Relaxed point defects in In4GeS4 (Pa-3)

Each is one defect in a periodic cell, named by the atoms that it adds and removes. Nearby atoms may have rearranged, and its site needn't be the most stable one. Unless it was free, the lattice is the bulk crystal's, which may come from another functional.

One interstitial C atom (CGe8In32S32, charge +2), loosely relaxed in r2SCAN:
73
Lattice="12.3044 0 0 0 12.3044 0 0 0 12.3044" pbc="T T T"
S 9.986 1.903 0.391
In 6.811 9.014 0.413
In 9.566 11.556 0.732
In 8.559 5.911 0.784
S 9.255 8.31 0.948
S 7.113 11.443 0.935
S 10.861 4.501 1.168
Ge 1.479 1.169 1.305
Ge 4.854 7.448 1.255
C 9.894 3.109 1.52
S 5.251 3.128 2.111
S 0.919 9.224 2.098
In 2.833 2.784 2.844
In 5.658 5.523 2.848
In 3.376 8.989 2.77
In 0.386 11.586 2.808
S 2.017 5.214 2.976
S 4.06 11.437 3.035
S 10.187 11.396 3.139
S 8.178 5.488 3.24
In 6.581 11.656 3.376
In 9.488 8.924 3.451
In 8.902 3.015 3.558
In 11.875 5.371 3.592
S 7.045 9.259 4.047
S 11.38 3.03 4.246
Ge 7.408 1.332 4.902
Ge 11.027 7.456 4.956
S 5.145 5.248 5.25
S 3.104 8.281 5.208
S 0.94 11.384 5.225
S 3.03 2.131 5.277
In 2.727 5.778 5.397
In 3.371 11.908 5.432
In 5.417 2.821 5.76
In 0.733 8.956 5.76
In 6.849 9.549 6.574
In 11.555 3.383 6.749
In 8.926 0.47 6.885
In 9.475 6.595 6.904
S 11.371 0.912 7.055
S 9.134 4.083 7.1
S 7.042 7.116 7.089
S 9.232 10.241 7.063
Ge 1.235 4.95 7.397
Ge 4.89 11.081 7.413
S 5.23 3.141 8.281
S 0.914 9.248 8.288
In 2.758 3.374 8.828
In 5.754 0.751 8.933
In 3.376 9.532 8.885
In 0.387 6.866 8.994
S 3.989 7.07 9.227
S 2.093 0.933 9.258
S 8.277 0.99 9.288
S 10.168 7.082 9.284
In 11.864 0.701 9.466
In 8.902 3.452 9.549
In 6.508 6.929 9.509
In 9.515 9.537 9.493
S 11.496 3.244 9.87
S 7.064 9.293 10.209
Ge 7.276 4.914 11.023
Ge 11.085 10.997 10.988
S 5.264 0.955 11.372
S 2.882 4.061 11.352
S 3.118 10.097 11.371
S 0.784 6.97 11.494
In 2.892 0.292 11.583
In 3.272 6.623 11.615
In 5.309 3.378 11.899
In 0.712 9.461 11.885
In 0.287 2.987 12.103

One interstitial C atom (CGe8In32S32, charge +4), loosely relaxed in r2SCAN:
73
Lattice="12.3044 0 0 0 12.3044 0 0 0 12.3044" pbc="T T T"
In 11.67 2.617 0.278
In 6.779 9.032 0.395
In 9.634 11.155 0.689
S 9.249 8.426 0.946
S 7.176 11.473 0.854
S 10.916 5.064 1.13
S 9.196 2.686 1.249
Ge 4.817 7.509 1.199
Ge 1.304 1.155 1.284
C 9.508 4.277 1.745
S 5.232 3.02 2.118
S 0.9 9.167 2.115
In 5.352 5.44 2.683
In 2.755 2.725 2.784
In 3.351 8.976 2.787
In 0.406 11.536 2.83
S 8.543 5.084 2.882
S 2.143 5.219 3.038
S 4.074 11.418 3.003
S 10.189 11.395 3.115
In 6.602 11.587 3.274
In 12.005 5.489 3.618
In 9.552 8.953 3.552
S 7.083 9.211 4.003
S 11.502 3.06 4.119
In 9 2.873 4.319
Ge 11.099 7.483 5.045
Ge 7.248 1.109 5.057
S 5.318 5.194 5.144
S 2.98 2.114 5.24
S 3.162 8.262 5.234
S 0.96 11.378 5.245
In 3.393 11.902 5.402
In 2.884 5.757 5.467
In 5.343 2.774 5.772
In 0.812 8.972 5.817
In 6.837 9.53 6.531
In 11.756 3.342 6.658
In 8.916 0.322 6.945
In 9.496 6.583 6.927
S 9.279 4.041 6.958
S 7.076 7.084 6.998
S 9.268 10.127 7.029
S 11.341 0.917 7.06
Ge 4.892 11.068 7.385
Ge 1.365 4.914 7.452
S 5.266 3.123 8.283
S 0.914 9.252 8.328
In 5.707 0.707 8.938
In 3.379 9.588 8.914
In 2.824 3.382 8.969
In 0.525 6.851 9.006
S 2.112 0.94 9.198
S 3.909 7.094 9.179
S 8.239 0.828 9.317
In 8.823 3.262 9.4
In 6.395 6.85 9.361
S 10.233 7.09 9.363
In 11.918 0.736 9.464
In 9.53 9.609 9.486
S 11.288 3.118 10.165
S 7.113 9.155 10.188
Ge 7.251 4.823 10.783
Ge 11.197 10.999 10.943
S 5.207 0.91 11.373
S 3.03 4.044 11.422
S 3.145 10.155 11.392
S 0.814 6.946 11.498
In 2.787 0.363 11.566
In 3.302 6.556 11.589
In 9.166 6.391 11.72
In 5.385 3.315 11.925
In 0.78 9.433 11.893

One interstitial C atom (CGe8In32S32), loosely relaxed in r2SCAN:
73
Lattice="12.3044 0 0 0 12.3044 0 0 0 12.3044" pbc="T T T"
In 11.537 2.772 0.446
In 6.864 8.931 0.408
In 9.513 11.882 0.722
In 8.914 5.714 0.75
S 9.254 8.235 0.909
S 7.08 11.369 0.886
S 9.158 2.087 0.958
S 11.361 5.204 0.959
Ge 1.209 1.227 1.231
Ge 4.924 7.354 1.221
S 5.191 3.044 2.115
S 0.944 9.176 2.068
In 2.729 2.768 2.691
In 3.411 8.882 2.717
In 0.421 11.55 2.769
In 5.633 5.454 2.924
S 4.049 11.352 3.011
S 2.142 5.204 3.108
S 8.212 5.237 3.103
S 10.201 11.352 3.096
In 6.565 11.61 3.31
In 8.872 2.799 3.412
In 11.927 5.39 3.385
In 9.549 8.902 3.356
S 7.086 9.211 4.021
S 11.345 3.022 4.056
Ge 11.09 7.403 4.85
Ge 7.325 1.277 4.893
C 5.156 5.123 5.077
S 2.938 2.088 5.157
S 3.196 8.206 5.188
S 0.928 11.317 5.198
In 3.343 11.879 5.378
In 3.023 5.642 5.502
In 5.282 2.801 5.659
In 0.807 8.865 5.685
S 6.496 5.235 6.044
In 6.839 9.69 6.481
In 11.638 3.347 6.569
In 9.61 6.572 6.848
In 8.891 0.481 6.864
S 11.339 0.921 7.083
S 9.274 4.074 7.126
S 7.121 7.212 7.117
S 9.224 10.246 7.069
Ge 1.275 4.925 7.366
Ge 4.834 11.098 7.393
S 5.103 3.087 8.207
S 0.937 9.238 8.205
In 5.665 0.757 8.927
In 2.68 3.388 8.943
In 0.415 6.864 8.922
In 3.372 9.528 8.888
S 2.043 0.928 9.181
S 8.189 0.954 9.249
S 4.043 7.075 9.162
S 10.193 7.108 9.24
In 11.837 0.721 9.52
In 9.507 9.557 9.521
In 8.904 3.389 9.554
In 6.529 6.858 9.587
S 11.342 3.098 10.232
S 7.056 9.255 10.18
Ge 11.028 11.048 11.043
Ge 7.39 4.875 11.075
S 3.089 10.206 11.334
S 5.169 0.948 11.362
S 3.013 4.062 11.388
S 0.911 7.087 11.353
In 2.741 0.418 11.556
In 3.342 6.584 11.57
In 5.392 3.375 11.91
In 0.709 9.519 11.858

One interstitial C atom (CGe8In32S32, charge +1, atomic moments summing to 0.5 μB), loosely relaxed in r2SCAN:
73
Lattice="12.3044 0 0 0 12.3044 0 0 0 12.3044" pbc="T T T"
S 9.572 1.996 0.274
In 6.848 9.023 0.425
In 9.601 11.742 0.725
In 8.597 5.906 0.822
S 9.284 8.32 0.937
S 7.147 11.444 0.944
S 10.76 4.511 1.17
Ge 4.88 7.451 1.247
Ge 1.465 1.165 1.286
C 9.637 3.172 1.539
S 5.265 3.122 2.108
S 0.935 9.225 2.095
In 2.831 2.795 2.79
In 5.665 5.524 2.849
In 3.394 8.974 2.765
In 0.414 11.587 2.796
S 1.996 5.213 2.984
S 4.093 11.416 3.038
S 10.211 11.445 3.127
S 8.159 5.543 3.297
In 9.533 8.956 3.422
In 6.612 11.672 3.376
In 8.848 3.024 3.548
In 11.823 5.33 3.518
S 7.094 9.282 4.048
S 11.346 3.02 4.245
Ge 7.405 1.345 4.913
Ge 11.039 7.434 4.919
S 3.033 2.108 5.227
S 3.116 8.255 5.201
S 0.954 11.363 5.214
S 5.132 5.242 5.251
In 2.711 5.752 5.405
In 3.385 11.891 5.423
In 0.743 8.931 5.747
In 5.403 2.814 5.755
In 6.878 9.552 6.571
In 11.561 3.407 6.72
In 8.927 0.485 6.882
In 9.499 6.595 6.895
S 11.378 0.928 7.045
S 7.065 7.121 7.087
S 9.25 10.254 7.079
S 9.16 4.089 7.159
Ge 1.252 4.936 7.427
Ge 4.915 11.082 7.404
S 5.239 3.127 8.27
S 0.945 9.246 8.278
In 5.761 0.741 8.938
In 2.784 3.399 8.89
In 3.41 9.534 8.874
In 0.404 6.871 8.993
S 2.136 0.932 9.226
S 4.02 7.079 9.222
S 8.279 0.973 9.279
S 10.188 7.113 9.272
In 11.916 0.662 9.434
In 6.543 6.909 9.514
In 9.527 9.559 9.514
In 8.939 3.417 9.64
S 11.526 3.21 9.927
S 7.076 9.285 10.214
Ge 11.094 11.015 11.01
Ge 7.325 4.929 11.054
S 3.129 10.129 11.349
S 5.284 0.938 11.379
S 2.986 4.043 11.385
S 0.827 6.978 11.488
In 2.897 0.326 11.568
In 3.32 6.58 11.609
In 5.378 3.376 11.885
In 0.729 9.47 11.877
In 12.127 2.659 12.25

One interstitial C atom (CGe8In32S32, charge +3, atomic moments summing to 0.5 μB), loosely relaxed in r2SCAN:
73
Lattice="12.3044 0 0 0 12.3044 0 0 0 12.3044" pbc="T T T"
In 11.517 2.592 0.395
In 6.755 9.036 0.388
In 9.625 11.145 0.695
S 9.25 8.451 0.95
S 7.172 11.476 0.872
S 10.815 5.104 1.135
Ge 4.882 7.424 1.244
Ge 1.264 1.195 1.283
S 9.044 2.699 1.253
C 9.34 4.361 1.7
S 5.24 3 2.091
S 0.933 9.162 2.114
In 2.761 2.779 2.741
In 5.75 5.39 2.664
In 3.391 8.922 2.789
In 0.444 11.536 2.822
S 8.445 5.1 2.998
S 2.092 5.248 2.991
S 4.078 11.382 3.002
S 10.21 11.378 3.115
In 6.602 11.585 3.299
In 11.962 5.475 3.553
In 9.56 8.936 3.571
S 7.091 9.199 4.009
In 8.979 2.746 4.06
S 11.47 3.049 4.105
Ge 11.103 7.442 5.047
Ge 7.276 1.099 5.072
S 5.312 5.185 5.117
S 3.005 2.11 5.192
S 3.166 8.246 5.24
S 0.955 11.371 5.248
In 2.875 5.738 5.395
In 3.39 11.895 5.39
In 5.365 2.77 5.741
In 0.807 8.955 5.802
In 6.851 9.534 6.537
In 11.702 3.346 6.644
In 9.495 6.542 6.937
In 8.91 0.34 6.984
S 9.247 4.021 7
S 7.08 7.091 7.003
S 11.338 0.924 7.107
S 9.278 10.142 7.056
Ge 1.353 4.903 7.404
Ge 4.892 11.069 7.383
S 5.249 3.112 8.251
S 0.909 9.243 8.319
In 5.708 0.713 8.935
In 2.814 3.387 8.943
In 3.375 9.595 8.913
In 0.558 6.835 8.999
S 2.094 0.948 9.194
S 3.937 7.112 9.197
S 8.231 0.856 9.351
In 8.826 3.3 9.439
In 6.418 6.854 9.37
S 10.256 7.09 9.372
In 11.905 0.771 9.516
In 9.532 9.606 9.503
S 7.106 9.18 10.183
S 11.268 3.122 10.255
Ge 7.299 4.885 10.842
Ge 11.199 11.003 10.956
S 5.198 0.92 11.366
S 3.063 4.044 11.391
S 3.147 10.19 11.387
S 0.85 6.951 11.497
In 2.767 0.408 11.567
In 3.344 6.547 11.611
In 9.258 6.401 11.751
In 5.427 3.333 11.904
In 0.795 9.44 11.891
